Relaxed point defects in CuAg2Sb2Na2Cs (C2/m)

Each is one defect in a periodic cell, named by the atoms that it adds and removes. Nearby atoms may have rearranged, and its site needn't be the most stable one. Unless it was free, the lattice is the bulk crystal's, which may come from another functional.

One Ag vacancy (Ag15Cs8Cu8Na16Sb16), relaxed in r2SCAN+rVV10:
63
Lattice="0 11.4257 0 6.0576 -5.7129 8.3367 13.1953 17.1386 -8.3362" pbc="T T T"
Cu 13.12 20.086 -8.277
Cu 13.211 25.776 -8.288
Na 13.1 17.21 -6.528
Na 13.09 22.878 -6.516
Sb 14.575 20.031 -6.263
Sb 14.64 25.758 -6.216
Cs 11.434 14.317 -4.177
Cs 11.431 20.031 -4.172
Sb 8.227 14.295 -2.155
Sb 8.223 8.573 -2.15
Sb 3.406 11.444 -2.083
Sb 13.047 11.452 -2.093
Sb 13.049 17.169 -2.094
Na 4.892 8.597 -1.832
Na 9.748 11.439 -1.805
Na 4.883 14.265 -1.82
Na 14.559 14.305 -1.763
Na 9.75 17.151 -1.804
Na 14.576 20.033 -1.762
Cu 4.77 5.699 -0.06
Ag 7.193 7.139 -0.065
Cu 4.861 11.389 -0.069
Ag 7.21 12.859 -0.061
Ag 7.193 15.71 -0.065
Ag 2.343 4.263 -0.035
Ag 2.393 7.169 -0.007
Ag 12.019 7.168 -0.005
Cu 9.614 8.577 -0.038
Ag 7.235 9.995 -0.036
Ag 12.017 10.025 -0.003
Ag 2.443 10.075 0.026
Cu 14.426 11.461 0.03
Ag 12.02 12.88 -0.004
Cu 9.614 14.3 -0.039
Ag 12.022 15.736 -0.006
Ag 16.803 15.767 0.026
Cu 14.424 17.184 0.028
Ag 16.846 10.051 0.055
Ag 16.829 12.902 0.052
Ag 16.846 18.622 0.055
Na 4.56 2.774 1.573
Na 4.699 8.59 1.693
Na 9.463 5.728 1.752
Na 14.288 8.61 1.795
Na 9.479 11.456 1.755
Na 14.291 14.323 1.797
Sb 6.183 5.704 2.028
Sb 10.989 8.592 2.085
Sb 6.233 11.437 2.061
Sb 15.813 11.467 2.145
Sb 10.993 14.309 2.084
Sb 15.816 17.189 2.14
Cs 3.055 0.069 4.168
Cs 7.78 2.91 4.162
Cs 3.063 5.714 4.164
Cs 12.608 5.73 4.164
Cs 7.787 8.554 4.158
Cs 12.605 11.444 4.167
Sb 9.399 0.003 6.204
Sb 4.61 -2.814 6.265
Sb 4.66 2.918 6.298
Na 6.144 0.033 6.634
Na 6.282 5.849 6.753
